Relaxed structures: amorphous SiO2/HfO2 with an oxide layer of 75% Gd and 25% Nd

Each slab has the added oxide between SiO2 below and HfO2 above. Learned potentials melted, quenched and relaxed it. DFT then relaxed only its middle, for up to 12 steps.

A slab (Gd6Hf24Nd2O108Si24), relaxed in r2SCAN:
164
Lattice="10.5 0 0 0 10.5 0 0 0 29" pbc="T T F"
O 2.17 0.05 5.145
O 9.89 1.242 5.104
O 4.675 0.869 5.17
O 7.197 1.579 5.347
O 4.207 8.718 5.507
O 5.341 3.475 5.625
Si 0.76 0.581 5.798
Si 3.661 10.243 5.775
Si 5.706 1.906 5.89
O 4.379 6.017 5.884
O 2.787 3.875 5.987
Si 8.631 1.666 6.098
Si 4.265 4.461 6.339
Si 4.683 7.5 6.497
O 0.191 9.733 6.504
O 1.183 1.843 6.723
O 8.65 3.185 6.687
O 0.354 4.46 6.655
O 6.298 7.531 6.759
Si 1.56 3.396 6.934
O 8.454 5.859 7.061
O 8.646 0.603 7.34
Si 9.352 4.511 7.29
O 3.704 10.429 7.4
O 5.608 1.663 7.507
Si 7.62 7.162 7.646
O 8.622 8.437 7.643
Si 9.533 9.768 7.647
O 3.813 7.754 7.853
O 4.452 4.374 7.964
Si 4.726 0.668 8.43
O 2.054 3.38 8.479
O 9.582 4.357 8.887
O 7.008 6.642 8.996
Si 3.257 4.315 9.09
O 10.197 10.1 9.081
Si 3.375 7.397 9.333
O 5.595 10.028 9.363
O 2.891 5.844 9.463
O 3.796 1.212 9.622
O 10.498 6.896 9.734
O 2.121 8.352 9.696
Si 9.851 5.418 10.136
O 4.559 7.744 10.332
O 3.378 3.46 10.439
Si 0.027 0.247 10.535
O 1.345 1.22 10.502
Si 7.106 6.563 10.588
Si 0.89 7.931 10.632
Si 2.82 1.908 10.686
Si 5.529 9.02 10.722
O 6.098 5.362 11.004
O 8.564 5.936 10.962
O 6.91 8.113 11.053
O 9.26 1.048 11.15
O 0.408 4.745 11.183
O 0.341 9.31 11.339
O 7.752 3.263 11.66
O 1.451 7.066 11.936
O 5.035 9.576 12.131
Si 6.556 4.291 12.165
O 3.046 1.984 12.314
Si 8.623 2.034 12.318
Si 1.315 5.446 12.339
O 5.196 3.479 12.53
O 2.74 4.74 12.502
Si 3.634 3.423 12.905
O 7.408 1.283 13.149
O 9.785 2.353 13.365
O 7.021 5.187 13.389
O 0.644 5.583 13.789
O 7.434 9.341 14.149
Gd 5.116 8.663 14.182
Nd 1.677 8.237 14.277
O 3.77 6.935 14.446
Si 7.171 0.428 14.463
O 3.457 3.351 14.521
O 3.248 9.749 14.727
O 10.374 9.375 15.06
O 5.723 0.47 15.214
Gd 7.265 5.433 15.438
Gd 10.027 2.086 15.502
Nd 3.508 1.319 15.603
O 9.075 4.09 15.634
O 9.1 6.898 15.562
O 8.205 0.706 15.72
Hf 10.493 5.463 15.654
Hf 8.657 8.807 15.668
Gd 3.495 5.353 15.828
O 6.459 7.555 15.96
O 1.549 6.809 16.147
O 5.536 4.312 16.281
O 1.383 1.096 16.45
O 1.273 4.012 16.364
Gd 6.572 0.558 17.574
O 7.906 9.099 17.574
O 4.693 2.113 17.769
O 7.368 2.562 17.95
O 7.319 5.674 17.92
O 10.054 5.651 17.928
O 4.713 6.147 17.883
O 5.163 9.246 17.946
O 10.017 2.28 18.004
Hf 6.349 7.56 17.963
O 10.488 9.436 18.117
Hf 6.083 4.027 18.163
Gd 0.997 7.429 18.219
Hf 0.781 3.982 18.333
Hf 0.93 0.729 18.351
O 2.155 5.352 18.726
O 2.761 0.184 18.957
O 1.942 2.534 19.071
O 2.717 7.811 19.443
O 7.815 0.483 19.475
Hf 3.794 2.063 19.529
Hf 8.714 5.783 19.55
O 7.739 7.597 19.548
Hf 8.963 9.292 19.504
Hf 8.665 2.346 19.577
Hf 3.756 6.043 19.602
Hf 4.06 9.297 19.593
O 4.698 4.019 19.806
O 7.567 4.102 19.882
O 10.135 4.058 20.039
O 10.182 7.496 20.048
O 5.045 0.565 20.098
O 10.275 0.605 20.082
O 5.159 7.55 20.062
O 3.82 2.304 21.687
O 9.072 2.298 21.683
O 3.813 5.813 21.691
O 9.065 5.808 21.684
O 3.811 9.311 21.688
O 9.062 9.308 21.682
O 1.099 2.305 21.875
O 6.348 2.306 21.875
O 1.091 5.807 21.883
O 6.34 5.809 21.885
O 1.089 9.309 21.882
O 6.339 9.307 21.884
Hf 5.227 0.558 22.171
Hf 10.477 0.557 22.168
Hf 5.231 4.055 22.172
Hf 10.482 4.053 22.166
Hf 5.225 7.559 22.176
Hf 10.476 7.558 22.168
Hf 2.564 2.305 23.27
Hf 7.816 2.303 23.267
Hf 2.562 5.808 23.273
Hf 7.815 5.806 23.269
Hf 2.56 9.309 23.272
Hf 7.812 9.306 23.268
O 3.855 0.558 23.645
O 9.105 0.552 23.641
O 3.859 4.056 23.641
O 9.11 4.052 23.635
O 3.854 7.563 23.648
O 9.106 7.558 23.639
O 1.413 0.561 23.697
O 6.665 0.559 23.696
O 1.419 4.055 23.696
O 6.671 4.054 23.696
O 1.413 7.558 23.696
O 6.666 7.557 23.699

A slab (Gd6Hf24Nd2O108Si24), relaxed in r2SCAN:
164
Lattice="10.5 0 0 0 10.5 0 0 0 29" pbc="T T F"
O 2.688 8.373 5.064
O 5.634 8.903 5.103
O 8.114 7.74 5.161
O 8.917 5.226 5.396
O 0.233 7.231 5.385
O 9.83 2.774 5.608
O 2.514 5.866 5.733
O 7.098 3.295 5.812
Si 9.237 6.753 5.824
Si 4.132 8.754 5.765
O 1.936 1.716 5.884
Si 1.753 7.309 5.911
Si 7.04 8.724 5.907
O 4.581 2.198 6.073
Si 8.638 3.799 6.109
O 4.945 4.82 6.054
O 7.721 10.191 6.127
Si 0.407 1.832 6.435
O 3.812 10.216 6.373
O 10.269 0.332 6.48
Si 5.612 3.394 6.477
Si 3.354 1.25 6.585
Si 3.883 5.871 6.629
O 4.424 7.41 6.654
Si 8.854 0.055 7.239
O 9.16 6.843 7.447
O 6.888 8.104 7.429
O 1.863 7.658 7.531
O 8.757 3.938 7.736
O 0.353 2.418 7.974
O 8.46 1.379 8.089
O 5.71 3.415 8.082
O 3.043 1.366 8.153
O 3.432 5.638 8.184
Si 8.254 7.881 8.301
O 9.001 9.326 8.284
Si 9.342 2.672 8.567
Si 2.546 6.866 8.809
Si 3.316 1.293 9.724
Si 5.574 3.337 9.694
O 1.351 6.25 9.723
O 3.479 7.803 9.721
O 7.848 7.575 9.819
O 4.279 2.481 10.149
O 9.525 3.085 10.094
O 4.021 10.385 10.135
O 5.309 4.769 10.3
O 6.803 2.571 10.519
O 1.945 1.53 10.588
O 8.141 5.267 10.724
Si 3.289 9.052 10.733
O 1.686 9.467 10.651
Si 9.214 4.193 11.22
Si 7.53 6.718 11.161
Si 1.121 6.142 11.303
Si 1.244 0.318 11.413
O 10.136 0.563 11.497
O 0.095 4.917 11.691
O 6.087 6.742 11.819
O 0.472 7.529 11.886
Si 7.173 2.463 12.11
O 2.477 5.824 12.125
Gd 4.675 5.241 12.197
O 3.705 8.72 12.233
O 8.521 3.363 12.437
O 8.439 7.243 12.402
O 7.7 0.937 12.528
Si 9.236 0.467 12.84
O 1.8 0.311 12.948
O 5.956 3.052 13.017
Si 9.805 7.775 12.988
O 9.464 9.379 13.377
O 9.834 1.294 14.119
O 3.213 3.774 14.156
Gd 3.225 9.447 14.185
Gd 1.809 5.486 14.315
O 10.327 6.944 14.276
Gd 1.716 2.029 14.377
O 0.282 3.84 14.756
O 3.649 1.039 14.934
Gd 4.961 2.763 15.002
O 3.642 6.983 14.958
O 1.46 9.089 15.473
Hf 9.432 2.796 15.826
Nd 9.819 9.954 15.827
O 8.131 4.362 15.87
O 5.347 5.03 15.975
O 7.98 1.362 16.089
Gd 9.57 6.084 16.15
Si 4.691 6.533 16.108
O 5.878 7.595 16.338
O 8.642 8.057 16.32
O 0.662 1.455 16.389
O 1.497 5.692 16.48
O 5.54 2.684 17.314
Hf 6.758 4.469 17.44
Nd 1.986 8.032 17.387
O 10.323 3.7 17.535
O 3.845 6.515 17.555
Hf 7.161 8.299 17.684
O 5.891 9.965 17.76
O 3.187 10.098 17.79
O 2.655 2.946 17.92
O 8.379 10.073 17.867
Hf 6.997 1.174 17.958
O 7.831 6.197 17.951
Hf 1.749 1.001 18.091
O 7.962 2.996 18.092
Hf 1.488 4.686 18.204
O 0.219 6.697 18.241
O 0.546 9.724 18.164
O 5.461 4.701 19.056
Hf 4.281 2.924 19.223
O 5.729 7.992 19.299
Hf 4.483 9.914 19.283
O 0.215 1.424 19.354
Hf 9.472 3.069 19.422
Hf 9.565 10.131 19.434
O 5.472 1.286 19.461
Hf 9.268 6.284 19.48
Hf 4.459 6.487 19.478
O 8.56 8.226 19.742
O 2.987 1.181 19.83
O 8.221 1.18 19.841
O 0.218 4.666 19.784
O 2.981 4.797 19.767
O 3.132 8.14 19.788
O 8.184 4.647 19.97
O 9.429 2.942 21.5
O 4.178 2.95 21.498
O 4.184 6.442 21.498
O 9.432 6.445 21.497
O 4.183 9.94 21.501
O 9.432 9.942 21.5
O 1.653 2.943 21.695
O 6.903 2.944 21.694
O 1.659 6.445 21.69
O 6.908 6.445 21.697
O 1.656 9.944 21.695
O 6.906 9.943 21.692
Hf 2.769 1.194 21.985
Hf 8.02 1.194 21.984
Hf 2.771 4.695 21.982
Hf 8.02 4.694 21.983
Hf 2.775 8.195 21.984
Hf 8.024 8.194 21.985
Hf 0.183 2.942 23.084
Hf 5.432 2.944 23.082
Hf 0.19 6.444 23.079
Hf 5.437 6.443 23.084
Hf 0.187 9.941 23.084
Hf 5.44 9.942 23.082
O 1.333 1.192 23.511
O 4.143 1.199 23.453
O 6.583 1.192 23.507
O 9.392 1.194 23.457
O 1.333 4.694 23.505
O 4.14 4.697 23.459
O 6.582 4.692 23.508
O 9.393 4.697 23.454
O 1.339 8.192 23.507
O 4.148 8.193 23.458
O 6.589 8.195 23.509
O 9.399 8.195 23.457

A slab (Gd6Hf24Nd2O108Si24), relaxed in r2SCAN:
164
Lattice="10.5 0 0 0 10.5 0 0 0 29" pbc="T T F"
O 8.064 9.692 5.028
O 6.904 7.275 5.269
O 8.141 2.042 5.469
O 1.685 6.778 5.539
O 9.667 7.594 5.544
O 1.143 9.414 5.533
O 4.306 6.373 5.666
Si 8.178 8.204 5.733
O 1.596 1.596 5.847
O 2.412 4.269 5.907
Si 8.206 0.493 6.023
Si 0.683 7.931 6.067
O 10.346 3.455 6.222
Si 2.838 5.842 6.193
Si 5.647 7.048 6.322
Si 0.858 0.258 6.415
O 9.749 0.4 6.537
Si 1.409 3.101 6.48
Si 8.802 3.103 6.546
O 8.108 4.556 6.721
O 6.993 0.261 7.118
O 5.395 8.51 7.051
O 7.948 8.412 7.354
O 6.148 6.028 7.47
O 0.767 7.976 7.697
O 2.857 6.079 7.787
Si 6.639 9.309 7.786
O 8.52 2.298 7.943
O 1.36 10.481 7.938
Si 7.375 5.182 8.038
O 1.627 2.932 8.067
O 4.059 3.832 8.554
Si 0.899 9.18 8.788
O 8.451 5.978 8.945
O 6.852 3.969 8.972
Si 3.639 5.354 9.03
Si 2.679 3.223 9.235
O 6.304 9.402 9.345
Si 7.919 2.827 9.362
O 10.033 9.679 9.578
O 4.761 6.106 9.907
O 1.79 8.447 9.948
O 2.405 4.732 10.002
O 7.097 1.676 10.124
O 2.862 1.938 10.148
O 8.895 3.736 10.33
Si 8.654 5.38 10.454
Si 6.592 9.099 10.897
O 8.129 8.678 11.031
Si 9.556 9.499 11.108
O 7.231 5.802 11.237
O 9.829 6.08 11.259
Si 5.642 6.263 11.309
O 5.627 7.925 11.478
Si 6.341 1.562 11.555
Gd 1.456 7.032 11.55
Si 3.328 1.718 11.71
O 4.907 2.275 11.73
O 9.197 0.426 11.789
O 6.144 10.424 11.77
O 10.459 8.592 12.081
O 3.365 0.237 12.289
O 2.286 2.671 12.503
O 4.926 5.53 12.52
O 7.364 2.187 12.659
O 10.049 2.535 12.939
Si 8.847 1.446 13.01
O 0.949 4.873 13.204
Si 0.979 3.255 13.289
Nd 8.967 7.073 13.272
O 3.001 7.584 13.291
Gd 4.53 9.425 13.495
O 7.259 8.374 13.58
O 8.443 0.808 14.43
O 0.65 7.352 14.398
O 7.357 5.505 14.613
Si 2.116 8.008 14.634
Gd 5.009 5.591 14.661
O 2.48 9.589 14.776
O 1.251 2.925 14.861
O 5.578 0.248 15.042
Gd 1.186 5.253 15.425
Gd 6.827 1.995 15.528
O 5.244 7.67 15.541
Nd 7.211 9.149 15.57
Gd 1.673 0.983 15.746
O 5.515 3.676 15.678
O 9.477 4.336 15.869
Si 8.286 5.466 15.91
O 2.664 7.151 15.948
O 8.916 6.989 16.034
O 10.295 0.208 16.113
O 3.163 4.575 16.082
Hf 4.255 7.591 17.3
O 3.11 1.844 17.402
Hf 4.351 3.725 17.36
O 7.746 5.117 17.413
O 8.338 2.052 17.477
O 5.7 1.914 17.62
O 3.145 9.336 17.578
O 0.423 2.191 17.732
O 0.272 5.601 17.716
O 5.098 5.692 17.691
O 5.692 9.176 17.678
O 8.418 9.152 17.652
O 0.427 8.979 17.848
Hf 9.67 0.347 17.932
Hf 9.649 7.46 17.95
Hf 9.511 3.733 17.962
Hf 4.388 0.344 18.104
O 2.825 3.961 18.912
O 2.811 7.173 18.883
Hf 6.633 5.567 19.14
Hf 1.806 2.14 19.179
Hf 7.02 2.089 19.209
Hf 1.642 5.579 19.244
O 8.084 7.181 19.172
Hf 7.012 9.038 19.226
Hf 1.843 9.058 19.195
O 8.092 0.354 19.414
O 8.149 3.789 19.432
O 2.928 0.397 19.512
O 5.585 3.788 19.547
O 0.424 0.361 19.6
O 5.624 7.366 19.649
O 5.609 0.317 19.698
O 0.359 3.83 19.656
O 0.359 7.287 19.7
O 1.506 2.075 21.289
O 6.762 2.071 21.297
O 1.511 5.571 21.288
O 6.762 5.565 21.293
O 1.506 9.068 21.288
O 6.756 9.074 21.295
O 4.232 2.071 21.482
O 9.482 2.075 21.493
O 4.234 5.571 21.49
O 9.483 5.574 21.485
O 4.23 9.074 21.49
O 9.476 9.071 21.48
Hf 0.092 0.321 21.768
Hf 5.347 0.323 21.78
Hf 0.097 3.825 21.774
Hf 5.349 3.82 21.776
Hf 0.096 7.325 21.77
Hf 5.345 7.322 21.776
Hf 2.759 2.07 22.872
Hf 8.01 2.072 22.883
Hf 2.759 5.57 22.876
Hf 8.012 5.571 22.878
Hf 2.756 9.071 22.875
Hf 8.01 9.07 22.877
O 1.46 0.321 23.241
O 1.463 7.323 23.245
O 6.715 7.321 23.247
O 3.901 0.326 23.301
O 6.713 0.325 23.256
O 9.155 0.317 23.297
O 1.461 3.826 23.251
O 3.903 3.817 23.296
O 6.713 3.821 23.255
O 9.157 3.826 23.301
O 3.904 7.32 23.301
O 9.157 7.324 23.298

A slab (Gd6Hf24Nd2O108Si24), relaxed in r2SCAN:
164
Lattice="10.5 0 0 0 10.5 0 0 0 29" pbc="T T F"
O 3.106 8.949 5.078
O 0.48 10.253 5.107
O 5.95 8.423 5.23
O 4.925 0.256 5.559
O 8.492 9.428 5.666
O 8.967 1.576 5.808
Si 4.584 9.181 5.756
Si 1.683 9.349 5.801
O 7.892 6.78 5.905
Si 9.61 0.079 5.986
Si 7.364 8.308 6.074
O 0.907 7.991 6.195
O 6.48 2.259 6.322
O 8.209 4.13 6.498
O 10.202 5.732 6.617
Si 8.014 2.541 6.73
Si 5.309 1.259 6.763
Si 8.597 5.654 6.848
O 3.987 2.076 7.132
O 2.145 10.183 7.113
Si 0.682 6.831 7.273
O 4.511 8.769 7.35
O 10.131 0.107 7.543
O 2.105 6.207 7.645
O 7.072 8.589 7.657
O 5.833 0.377 8.026
Si 1.116 0.447 8.107
O 1.533 2.036 8.092
O 8.243 2.182 8.302
Si 3.064 2.583 8.33
Si 5.747 9.278 8.296
O 3.358 4.165 8.397
O 8.265 6.064 8.398
O 0.012 7.313 8.678
Si 2.675 5.5 8.965
Si 9.104 6.984 9.48
O 1.136 10.374 9.623
O 3.792 2.11 9.72
O 3.779 6.439 9.665
O 5.454 8.72 9.744
Si 8.114 2.452 9.902
O 1.445 4.859 9.923
O 9.333 3.58 10.012
O 6.504 2.702 10.202
O 8.266 8.054 10.273
Si 4.287 7.792 10.43
O 3.03 8.797 10.478
Si 10.433 4.609 10.559
O 9.688 6.019 10.683
Si 4.974 2.533 10.812
Si 1.77 9.68 10.928
O 8.563 1.38 11.041
O 4.607 3.888 11.619
O 5.102 7.449 11.771
O 0.75 8.666 11.771
O 4.739 1.31 11.878
O 2.244 0.3 11.966
O 0.342 4.205 12.104
O 2.516 6.664 12.118
Gd 7.353 7.967 12.271
Gd 2.757 4.436 12.551
Si 8.376 1.038 12.652
Si 1.295 7.476 12.74
Si 3.443 1 12.829
O 8.185 9.916 12.822
O 8.424 4.901 13.229
O 7.117 1.8 13.3
O 2.695 2.357 13.395
Si 9.987 4.949 13.358
O 0.212 6.457 13.395
O 9.731 1.222 13.584
Gd 4.204 7.378 13.765
O 3.909 0.081 14.043
O 5.901 6.013 14.047
O 1.987 8.201 14.071
O 6.033 8.564 14.144
Nd 6.594 3.801 14.258
O 8.578 7.675 14.332
O 3.083 5.456 14.498
O 0.173 4.221 14.63
Gd 9.441 9.645 14.746
Gd 0.942 2.025 14.876
Hf 7.059 6.975 15.339
O 1.107 10.286 15.289
Nd 5.735 10.371 15.391
Si 1.972 8.959 15.564
Gd 1.461 5.579 15.829
O 8.055 0.265 16.005
O 7.825 2.856 15.974
O 3.515 8.86 16.133
O 5.197 3.139 16.299
O 7.288 5.282 16.301
O 1.044 7.918 16.436
O 1.959 3.246 16.451
O 6.518 8.339 16.654
Si 8.472 1.621 16.805
O 10.085 1.884 16.835
Hf 6.814 3.74 17.567
Hf 3.778 3.642 17.69
O 9.166 9.018 17.755
O 5.482 10.384 17.849
O 2.153 5.108 17.919
O 5.225 5.147 17.932
O 9.335 4.375 18.036
O 2.022 10.174 18.005
O 7.601 1.809 18.197
Hf 0.563 3.241 18.204
Hf 3.842 9.122 18.251
Hf 0.496 8.737 18.421
Hf 7.301 8.801 18.422
O 2.568 2.528 18.854
O 5.265 2.736 18.863
O 2.495 7.8 18.942
O 5.246 7.922 19.051
O 0.081 6.955 19.203
O 7.649 7.009 19.173
Hf 5.78 0.951 19.534
O 0.196 1.869 19.466
Hf 9.099 5.604 19.56
Hf 5.67 6.064 19.615
Hf 1.833 0.843 19.672
Hf 1.989 6.037 19.665
O 7.24 4.669 19.949
O 3.916 10.406 19.93
O 7.162 10.036 20.012
O 0.455 4.623 20.067
O 3.818 5.159 20.098
O 0.522 9.771 20.104
O 2.088 0.742 21.716
O 5.589 0.742 21.72
O 9.089 0.743 21.719
O 2.09 5.994 21.725
O 5.589 5.99 21.722
O 9.093 5.994 21.722
O 2.093 3.467 21.915
O 5.591 3.463 21.916
O 9.092 3.467 21.919
O 2.092 8.715 21.918
O 5.592 8.713 21.914
O 9.091 8.715 21.916
Hf 0.342 4.582 22.207
Hf 3.842 4.58 22.205
Hf 7.342 4.579 22.204
Hf 0.341 9.83 22.2
Hf 3.843 9.828 22.2
Hf 7.343 9.83 22.203
Hf 2.092 1.992 23.302
Hf 5.591 1.991 23.305
Hf 9.091 1.992 23.305
Hf 2.09 7.244 23.31
Hf 5.591 7.242 23.306
Hf 9.091 7.243 23.307
O 0.341 0.697 23.672
O 3.841 0.696 23.67
O 7.342 0.696 23.677
O 0.344 3.137 23.729
O 3.841 3.138 23.73
O 7.34 3.137 23.731
O 0.34 5.948 23.681
O 3.843 5.947 23.678
O 7.342 5.947 23.675
O 0.341 8.39 23.729
O 3.842 8.389 23.73
O 7.34 8.388 23.73

A slab (Gd6Hf24Nd2O108Si24), relaxed in r2SCAN:
164
Lattice="10.5 0 0 0 10.5 0 0 0 29" pbc="T T F"
O 5.563 3.87 5.052
O 8.309 4.967 5.066
O 2.836 3.386 5.287
O 0.028 6.51 5.326
O 0.514 9.245 5.442
O 0.252 3.848 5.55
O 1.137 1.319 5.744
Si 7.028 4.199 5.754
Si 9.777 5.136 5.788
O 6.629 0.207 5.947
Si 4.324 3.213 5.928
O 9.182 0.542 5.965
O 7.637 2.713 5.962
Si 1.472 2.885 6.023
O 4.456 1.588 6.057
O 4.326 9.26 6.106
Si 0.607 7.782 6.156
Si 0.201 0.11 6.277
Si 5.103 0.162 6.498
Si 7.81 1.194 6.462
O 2.194 7.564 6.474
O 6.644 5.121 7.049
Si 3.623 8.075 7.045
O 4.559 6.758 7.258
O 4.365 4.037 7.351
O 9.522 5.233 7.375
O 10.154 7.907 7.479
O 1.792 2.909 7.614
Si 5.218 5.362 7.817
O 0.399 10.289 7.898
O 5.194 0.178 8.106
O 7.838 1.337 8.064
O 3.38 8.829 8.47
O 6.121 8.461 8.743
Si 10.381 8.952 8.711
Si 8.903 5.428 8.832
O 10.137 2.287 9.034
O 7.869 6.652 9.04
Si 8.539 2.406 9.119
Si 1.27 2.538 9.104
O 8.175 3.992 9.123
Si 4.848 9.431 9.057
O 8.817 9.187 9.236
O 5.316 5.399 9.421
Si 7.511 8.147 9.514
O 2.02 1.303 9.737
O 10.124 5.807 9.813
O 1.539 3.882 9.984
O 0.651 8.297 10.021
O 7.92 1.936 10.566
O 4.834 9.816 10.604
Si 0.113 6.866 10.946
Si 5.222 5.154 11.029
O 7.258 8.46 11.055
Si 2.074 4.519 11.334
Gd 1.794 10.401 11.309
O 6.126 3.822 11.384
O 3.655 4.843 11.368
O 1.422 6.04 11.584
Gd 8.413 10.343 11.649
Si 7.097 2.629 11.846
O 10.411 0.258 11.941
O 5.54 6.379 11.997
O 9.502 7.263 11.981
O 3.07 8.574 11.965
Si 4.352 9.551 12.15
O 6.405 1.298 12.459
O 3.744 0.496 12.619
O 1.853 3.518 12.589
O 8.274 3.041 12.904
Gd 7.361 7.433 13.052
O 5.346 9.037 13.319
Gd 3.256 6.834 13.373
O 8.191 9.454 13.548
Hf 5.121 1.179 14.12
Si 2.462 3.432 14.121
O 7.086 5.563 14.256
O 3.899 2.705 14.383
Si 8.05 2.798 14.523
O 2.935 4.932 14.559
O 6.438 2.838 14.744
O 1.792 7.665 14.683
O 1.36 2.652 14.986
O 8.771 1.478 15.109
O 4.633 7.049 15.118
O 3.767 10.435 15.31
O 6.302 0.171 15.383
O 8.757 4.038 15.364
Gd 5.2 4.775 15.426
Hf 8.33 9.985 15.408
Si 8.106 5.578 15.521
O 9.328 6.598 15.497
O 7.06 8.269 15.612
Hf 5.084 8.946 15.576
O 10.225 9.309 15.585
Nd 1.484 0.217 15.884
Hf 0.597 7.434 16.117
Gd 0.275 3.532 16.725
O 7.053 5.871 16.75
O 0.925 5.668 17.218
O 5.563 3.659 17.367
O 1.546 8.693 17.448
O 0.574 1.434 17.492
O 8.334 9.39 17.526
Hf 7.081 7.801 17.616
O 5.343 8.958 17.67
O 2.35 3.541 17.797
O 8.904 4.144 17.933
Hf 7.322 2.996 18.438
Hf 4.098 2.852 18.486
O 3.337 1.016 18.766
O 8.58 1.481 18.912
O 5.801 1.62 18.97
O 3 6.682 19.035
O 8.178 7.016 19.002
Hf 1.868 5.13 19.16
Hf 1.779 8.158 19.327
Hf 5.05 10.281 19.344
Hf 8.734 10.135 19.352
Hf 9.134 5.414 19.52
Nd 1.209 1.527 19.609
O 0.38 6.619 19.617
O 0.243 3.918 19.904
O 6.92 9.458 19.877
O 0.139 9.603 19.874
O 3.463 3.918 19.984
O 7.321 4.139 19.953
O 3.457 9.225 19.975
O 1.813 0.115 21.576
O 5.318 0.113 21.576
O 8.817 0.117 21.577
O 1.822 5.366 21.59
O 5.321 5.365 21.59
O 8.824 5.37 21.596
O 1.817 2.839 21.781
O 5.32 2.838 21.778
O 8.82 2.842 21.785
O 1.822 8.086 21.773
O 5.32 8.084 21.774
O 8.821 8.089 21.782
Hf 0.07 3.957 22.077
Hf 3.57 3.954 22.07
Hf 7.07 3.956 22.075
Hf 0.072 9.204 22.058
Hf 3.571 9.202 22.056
Hf 7.069 9.202 22.06
Hf 1.817 1.364 23.164
Hf 5.318 1.364 23.163
Hf 8.817 1.364 23.166
Hf 1.823 6.619 23.171
Hf 5.321 6.618 23.172
Hf 8.823 6.621 23.178
O 0.065 0.069 23.533
O 3.568 0.071 23.528
O 7.067 0.069 23.532
O 3.573 5.322 23.545
O 0.068 2.511 23.599
O 3.568 2.512 23.593
O 7.067 2.511 23.597
O 0.078 5.323 23.553
O 7.071 5.323 23.55
O 0.075 7.767 23.592
O 3.571 7.768 23.592
O 7.069 7.766 23.593

A slab (Gd6Hf24Nd2O108Si24), relaxed in r2SCAN:
164
Lattice="10.5 0 0 0 10.5 0 0 0 29" pbc="T T F"
O 8.124 0.929 5.086
O 7.974 6.078 5.23
O 9.106 3.44 5.286
O 7.489 8.835 5.303
O 5.513 0.102 5.399
O 0.269 1.223 5.358
Si 9.298 1.867 5.724
Si 7.098 10.354 5.748
O 2.879 0.58 5.898
O 4.642 2.486 5.991
Si 8.251 4.642 6.008
O 5.643 7.14 6.023
Si 7.268 7.373 5.983
O 6.774 4.021 6.208
O 4.247 4.987 6.245
O 1.047 9.253 6.163
Si 1.318 0.357 6.278
Si 4.408 0.924 6.282
O 2.831 7.26 6.342
Si 5.257 3.793 6.677
Si 4.265 6.544 6.665
Si 1.547 7.996 7.069
O 9.171 1.807 7.344
O 7.22 0.104 7.36
O 9.016 5.047 7.398
O 0.276 7.023 7.351
O 8.074 7.434 7.417
O 1.049 0.831 7.815
O 4.71 0.629 7.872
Si 9.333 6.546 7.972
O 5.75 8.758 8.176
O 5.366 3.629 8.29
O 4.401 6.579 8.287
Si 6.03 10.327 8.413
Si 10.263 1.562 8.496
O 2.059 8.61 8.476
O 2.837 3.448 8.85
O 0.265 2.897 9.21
Si 5.032 7.757 9.256
Si 4.35 3.396 9.53
O 9.302 6.574 9.571
O 9.719 0.588 9.684
Si 1.544 3.64 9.846
O 6.524 0.25 9.861
O 0.868 5.097 10.131
Si 2.283 8.856 10.054
O 3.914 8.653 10.162
O 4.669 2.002 10.299
O 6.012 7.307 10.444
O 1.596 10.261 10.52
O 4.67 4.555 10.568
Si 9.923 5.581 10.71
Si 0.023 0.025 10.981
Si 5.845 1.161 11.027
O 8.764 4.531 11.129
O 1.705 7.784 11.139
Gd 6.485 5.311 11.227
O 2.011 3.07 11.27
O 9.947 9.062 11.459
O 6.925 2.009 11.887
O 10.153 6.47 12.049
O 5.242 0.104 12.095
Si 0.403 7.901 12.142
O 10.296 0.967 12.268
Gd 4.836 8.459 12.594
O 4.736 6.263 12.712
Nd 9.002 2.836 12.821
Si 2.195 3.021 12.881
O 2.465 1.45 13.179
O 3.551 3.84 13.334
O 6.312 4.424 13.322
O 3.117 9.309 13.535
O 0.833 3.54 13.577
Si 4.749 4.902 13.572
O 0.599 8.304 13.671
Gd 6.195 0.865 13.991
Si 2.89 0.26 14.171
O 8.304 1.119 14.383
O 6.079 9.084 14.424
Gd 10.023 10.299 14.377
O 4.195 0.765 14.971
O 8.774 3.52 15.013
O 1.644 0.014 15.236
O 4.826 5.301 15.173
O 2.346 6 15.374
Gd 7.146 5.062 15.546
O 9.046 6.152 15.519
O 6.145 2.757 15.738
Nd 0.312 4.715 15.653
Gd 1.568 8.104 15.792
O 9.792 8.856 15.944
Si 3.766 6.101 16.138
O 4.104 7.7 16.207
Hf 8.06 2.087 16.35
O 6.609 0.457 16.378
Hf 5.951 8.857 16.424
O 9.972 1.333 16.47
O 6.924 7.125 16.555
O 2.744 2.179 16.652
Hf 4.809 1.595 16.783
O 0.433 6.612 17.112
Hf 8.971 7.515 17.054
Hf 1.235 0.871 17.175
O 7.88 4.075 17.425
O 4.497 10.131 17.529
O 3.843 5.325 17.577
O 1.28 9.447 17.695
O 1.039 4.198 17.785
O 7.696 9.133 17.841
O 4.589 2.526 18.481
Hf 2.673 3.168 18.501
O 7.889 1.839 18.602
O 1.557 1.669 18.918
O 4.877 7.691 18.993
Hf 0.633 5.734 19.061
O 9.824 7.368 19.076
Hf 7.72 3.798 19.324
Hf 7.856 10.457 19.282
O 2.062 7.148 19.368
Hf 4.293 9.485 19.374
Hf 4.257 5.93 19.482
Hf 0.794 8.751 19.511
O 9.437 4.611 19.845
O 5.987 4.81 19.83
O 2.579 4.687 19.912
O 9.629 9.95 19.925
O 2.479 9.789 20.02
O 6.047 10.103 19.989
O 0.749 0.851 21.587
O 4.249 0.858 21.583
O 7.75 0.858 21.585
O 0.753 6.101 21.59
O 4.25 6.109 21.588
O 7.749 6.111 21.591
O 0.752 3.575 21.781
O 4.25 3.583 21.784
O 7.753 3.584 21.779
O 0.75 8.825 21.772
O 4.251 8.832 21.786
O 7.749 8.832 21.784
Hf 2.5 4.697 22.073
Hf 6.002 4.701 22.069
Hf 9.504 4.699 22.072
Hf 2.499 9.945 22.065
Hf 6 9.949 22.071
Hf 9.501 9.947 22.066
Hf 0.75 2.108 23.172
Hf 4.249 2.11 23.169
Hf 7.75 2.114 23.168
Hf 0.75 7.362 23.17
Hf 4.249 7.36 23.174
Hf 7.75 7.364 23.175
O 2.499 0.815 23.537
O 5.997 0.82 23.54
O 9.499 0.818 23.539
O 2.503 6.068 23.545
O 5.998 6.07 23.543
O 9.501 6.07 23.544
O 2.498 3.257 23.601
O 6.003 3.261 23.593
O 9.501 3.26 23.598
O 2.495 8.51 23.596
O 6 8.512 23.602
O 9.504 8.512 23.595
